Computed properties of SrMgAg (P4/nmm)

SrMgAg was built from SrMgZn (P4/nmm; itself a constructed crystal) by replacing Zn by Ag.

How was it computed?
The geometry is from r2SCAN (our DFT code, 500 eV cutoff) under symmetry constraints. Values from the hybrid HSE06 (our DFT code) follow a separate relaxation.

Computing times, on virtual CPUs of a shared AMD EPYC server
Method | k-points | One run
r2SCAN (our DFT code) | 8×8×5 | 60 s on 1 CPU
r2SCAN+SOC (our DFT code) | 8×8×5 | 2 min on 1 CPU
HISS (our DFT code) | 7×7×4 | 2.4 min on 4 CPUs
HSE06 (our DFT code) | 7×7×4 | 1.9 min on 4 CPUs
One run is the wall time to compute the 6-atom cell from scratch, at fixed geometry with those k-points, plus any analysis of its bands, orbitals and charges, which differs between methods.

The plasma energy is the unscreened one, from the bands' slopes on the Fermi surface, which was sampled on a fine grid of its own, and not on the k-mesh. It is not the plasmon's energy, which is shifted by transitions between bands. Among metals that have been measured, Drude fits to optical data mostly come within 10% of such values for simple and noble metals. They are up to about 40% lower for transition metals and their compounds, and lower still for strongly correlated ones. The mean over directions is a root mean square, and can be far from the value in any one direction: here the values in the basal plane and along c differ by a factor of up to 1.7. The resistivity is only the part that phonons cause in a perfect, ordered crystal, by the Boltzmann equation with harmonic phonons and no thermal expansion. In tests, half of 74 compounds measured 1.1 to 2 times r2SCAN's value, or 1.2 to 2.1 times PBEsol's, in part from their defects. A quarter measured more, carbides often several times as much, and a few about a third less than was computed. The mean over directions is the inverse of the mean conductivity, and is near a polycrystal's value. HSE06 tends to make a metal's bands too wide and its moments too large, so a GGA is often nearer to measurement.

Where are the atoms?
{"space_group": "P4/nmm (No. 129, origin choice 1)", "abc_angstrom": [4.636, 4.636, 7.983], "angles": [90, 90, 90], "sites": [["Mg", "2a", 0, 0, 0], ["Ag", "2c", 0, 0.5, 0.2107], ["Sr", "2c", 0.5, 0, 0.3433]]}

What does the calculation predict?
Property | r2SCAN | HSE06
Formation energy (eV/atom) | −0.219 | −0.213
Volume per atom (Å³) | 28.59 | 29.40
Resistivity from phonons at 300 K (mean over directions), in μΩ cm | 13.9 | n/a
Drude plasma energy (mean over directions), in eV | 5.07 | n/a

It has no band gap in r2SCAN. It has none in HISS or HSE06 either. Local-orbital LDA in the program SIESTA disagrees on the volume per atom, giving 25.89 Å³.

What is known of its stability?
At 0 K, r2SCAN finds no imaginary vibration in a supercell of 108 atoms.